Relaxed point defects in TeO2 (P212121)

Each is one defect in a periodic cell, named by the atoms that it adds and removes. Nearby atoms may have rearranged, and its site needn't be the most stable one. Unless it was free, the lattice is the bulk crystal's, which may come from another functional.

One interstitial Br atom (BrO32Te16, charge -1), relaxed in r2SCAN:
49
Lattice="0 -9.7633 0 0 -4.8816 8.7853 -8.8658 -4.8816 0" pbc="T T T"
O -7.864 -11.838 0.147
O -3.242 -6.558 0.286
O -7.666 -6.673 0.44
Te -4.689 -12.043 0.772
Te -0.717 -7.252 0.904
Te -0.533 -2.375 0.929
Te -4.921 -7.095 0.975
O -3.94 -10.46 1.5
O -8.389 -13.586 1.956
O -8.225 -8.667 1.969
O -3.522 -3.485 2.162
O -3.457 -8.018 2.288
O -5.219 -5.801 2.268
O -0.803 -6.155 2.426
O -0.806 -11.158 2.487
Br -6.399 -11.432 2.742
Te -8.41 -14.636 3.476
Te -8.517 -9.624 3.546
Te -3.844 -9.416 3.469
Te -3.853 -4.674 3.576
O -5.627 -8.782 3.804
O -1.365 -4.087 4.015
O -1.269 -9.253 4.109
O -5.609 -14.085 4.267
O -7.929 -7.945 4.631
O -7.924 -13.125 4.857
O -3.489 -12.937 4.931
O -3.38 -8.11 4.984
Te -1.579 -7.551 5.293
Te -6.223 -7.449 5.279
Te -1.74 -12.3 5.363
Te -6.212 -12.513 5.451
O -2.599 -5.905 6.101
O -7.609 -15.878 6.313
O -2.976 -10.9 6.341
O -7.623 -11.071 6.427
O -6.039 -8.693 6.647
O -1.442 -13.3 6.906
O -1.333 -8.551 6.851
O -6.085 -13.526 7.004
Te -2.701 -14.915 7.808
Te -7.306 -15.006 7.933
Te -7.24 -9.986 7.89
Te -2.744 -9.844 7.852
O -5.556 -15.689 8.181
O -5.485 -10.61 8.293
O -3.168 -7.04 8.363
O -1.055 -10.454 8.479
O -1.006 -5.549 8.556

One interstitial Br atom (BrO32Te16, charge +1), loosely relaxed in r2SCAN:
49
Lattice="0 -9.7633 0 0 -4.8816 8.7853 -8.8658 -4.8816 0" pbc="T T T"
O -7.711 -11.759 0.058
O -3.205 -1.914 0.096
O -3.153 -6.517 0.349
O -7.693 -6.656 0.439
Te -4.928 -12.236 0.614
Te -0.556 -7.242 0.821
Te -4.871 -7.099 0.902
Te -0.616 -2.218 0.915
Br -6.525 -9.716 1.868
O -8.108 -13.392 1.968
O -5.049 -10.935 2.037
O -3.689 -3.586 1.972
O -8.336 -8.593 2.143
O -3.585 -8.396 2.116
O -0.807 -6.15 2.333
O -0.823 -10.926 2.433
O -5.2 -6.058 2.408
Te -8.298 -14.472 3.471
Te -3.977 -4.642 3.488
Te -8.641 -9.754 3.641
Te -3.582 -9.464 3.647
O -5.726 -13.811 3.933
O -1.176 -9.015 4.073
O -1.449 -4.139 4.058
O -5.36 -9.292 4.333
O -7.894 -12.92 4.773
O -3.554 -12.801 4.791
O -7.852 -8.253 4.792
O -3.271 -7.977 4.866
Te -6.15 -12.333 5.326
Te -1.803 -12.288 5.334
Te -6.132 -7.633 5.273
Te -1.493 -7.415 5.353
O -7.468 -15.869 6.109
O -2.961 -10.83 6.338
O -2.832 -6.001 6.268
O -7.47 -11.047 6.454
O -5.88 -13.473 6.766
O -1.577 -13.324 6.867
O -5.962 -8.54 6.888
O -1.307 -8.465 6.87
Te -7.196 -14.945 7.69
Te -2.789 -14.797 7.84
Te -7.214 -9.957 7.94
Te -2.655 -9.844 7.892
O -5.437 -15.64 8.075
O -0.944 -10.481 8.384
O -5.446 -10.446 8.462
O -1.046 -5.517 8.479

One interstitial Br atom (BrO32Te16, charge +3), loosely relaxed in r2SCAN:
49
Lattice="0 -9.7633 0 0 -4.8816 8.7853 -8.8658 -4.8816 0" pbc="T T T"
O -3.118 -1.895 0.168
O -3.079 -6.578 0.307
O -7.679 -6.63 0.451
O -7.559 -11.239 0.567
Te -4.808 -12.322 0.658
Te -0.644 -2.154 0.814
Te -4.794 -7.148 0.873
Te -0.48 -7.035 0.882
O -3.318 -8.536 1.87
O -3.668 -3.731 1.882
O -8.114 -13.348 1.991
O -4.962 -11.248 2.23
Br -6.443 -9.985 2.241
O -0.916 -10.851 2.309
O -8.023 -8.745 2.396
O -5.073 -6.167 2.42
O -0.897 -6.104 2.448
Te -8.394 -14.449 3.442
Te -3.385 -9.492 3.44
Te -3.985 -4.695 3.471
O -5.482 -9.137 3.579
Te -8.759 -9.77 3.839
O -5.769 -13.894 3.859
O -1.519 -4.007 3.944
O -1.312 -8.96 3.972
O -3.651 -12.767 4.717
O -3.47 -8.009 4.706
O -7.953 -12.991 4.797
O -8.03 -8.284 5.073
Te -6.171 -12.373 5.18
Te -1.925 -12.226 5.318
Te -1.742 -7.363 5.344
Te -6.359 -7.481 5.391
O -3.04 -6.054 6.275
O -7.442 -15.93 6.431
O -3.03 -10.856 6.373
O -7.374 -11.13 6.476
O -5.772 -13.544 6.606
O -1.667 -13.384 6.762
O -5.843 -8.599 6.763
O -1.482 -8.465 6.796
Te -2.8 -14.776 7.812
Te -6.992 -14.691 7.775
Te -7.144 -10.008 7.93
Te -2.688 -9.839 7.907
O -5.334 -15.458 8.28
O -1.012 -5.6 8.292
O -0.919 -10.329 8.426
O -5.379 -10.502 8.468

One interstitial Br atom (BrO32Te16, atomic moments summing to 0.8 μB), loosely relaxed in r2SCAN:
49
Lattice="0 -9.7633 0 0 -4.8816 8.7853 -8.8658 -4.8816 0" pbc="T T T"
O -7.872 -11.837 0.164
O -3.228 -6.562 0.29
O -7.664 -6.669 0.445
Te -4.647 -11.912 0.835
Te -0.736 -7.256 0.907
Te -0.534 -2.371 0.915
Te -4.902 -7.094 0.992
O -3.942 -10.331 1.514
O -8.223 -8.67 1.949
O -8.401 -13.593 1.952
O -3.589 -3.444 2.093
O -5.222 -5.771 2.26
O -3.443 -7.943 2.355
O -0.81 -6.162 2.432
O -0.823 -11.161 2.48
Br -6.435 -11.468 2.694
Te -8.422 -14.652 3.467
Te -8.522 -9.631 3.516
Te -3.786 -9.373 3.517
Te -3.891 -4.667 3.537
O -5.605 -8.831 3.83
O -1.36 -4.113 4.011
O -1.269 -9.243 4.118
O -5.618 -14.086 4.256
O -7.925 -8.012 4.64
O -7.921 -13.139 4.861
O -3.487 -12.896 4.853
O -3.36 -8.108 5.034
Te -1.742 -12.293 5.337
Te -6.215 -7.495 5.28
Te -1.548 -7.545 5.317
Te -6.22 -12.524 5.477
O -2.625 -5.915 6.097
O -7.629 -15.922 6.308
O -2.957 -10.912 6.331
O -7.603 -11.111 6.443
O -6.019 -8.723 6.656
O -1.47 -13.312 6.885
O -1.314 -8.544 6.874
O -6.048 -13.572 7
Te -2.678 -14.862 7.764
Te -2.74 -9.847 7.841
Te -7.351 -15.031 7.916
Te -7.226 -10 7.895
O -5.582 -15.728 8.192
O -5.472 -10.616 8.31
O -3.191 -7.036 8.402
O -1.051 -10.463 8.478
O -1.01 -5.554 8.527

One interstitial Br atom (BrO32Te16, charge +2, atomic moments summing to 0.9 μB), loosely relaxed in r2SCAN:
49
Lattice="0 -9.7633 0 0 -4.8816 8.7853 -8.8658 -4.8816 0" pbc="T T T"
O -7.654 -11.625 0.196
O -3.149 -1.891 0.153
O -3.144 -6.56 0.328
O -7.668 -6.595 0.457
Te -4.861 -12.271 0.647
Te -0.544 -7.193 0.84
Te -4.868 -7.115 0.89
Te -0.607 -2.162 0.865
O -8.119 -13.369 1.982
Br -6.535 -9.844 1.986
O -3.526 -8.464 2.023
O -3.671 -3.645 1.951
O -5.035 -11.057 2.129
O -8.194 -8.667 2.221
O -0.855 -10.91 2.395
O -5.16 -6.106 2.421
O -0.834 -6.123 2.359
Te -8.335 -14.449 3.476
Te -3.987 -4.663 3.496
Te -3.538 -9.472 3.579
Te -8.697 -9.782 3.728
O -5.748 -13.825 3.9
O -1.228 -8.986 4.046
O -1.484 -4.108 4.036
O -5.421 -9.215 4.103
O -7.916 -12.921 4.779
O -3.59 -12.787 4.765
O -3.349 -7.98 4.822
O -7.904 -8.259 4.852
Te -6.153 -12.339 5.28
Te -1.849 -12.259 5.332
Te -6.188 -7.583 5.258
Te -1.585 -7.404 5.363
O -7.441 -15.891 6.19
O -2.996 -10.833 6.344
O -2.909 -6.018 6.282
O -7.44 -11.063 6.468
O -5.838 -13.495 6.711
O -1.614 -13.333 6.84
O -5.893 -8.582 6.798
O -1.369 -8.466 6.861
Te -7.113 -14.876 7.704
Te -2.798 -14.784 7.838
Te -7.168 -9.941 7.922
Te -2.67 -9.858 7.905
O -5.384 -15.573 8.166
O -0.938 -10.462 8.383
O -1.021 -5.534 8.41
O -5.411 -10.443 8.467
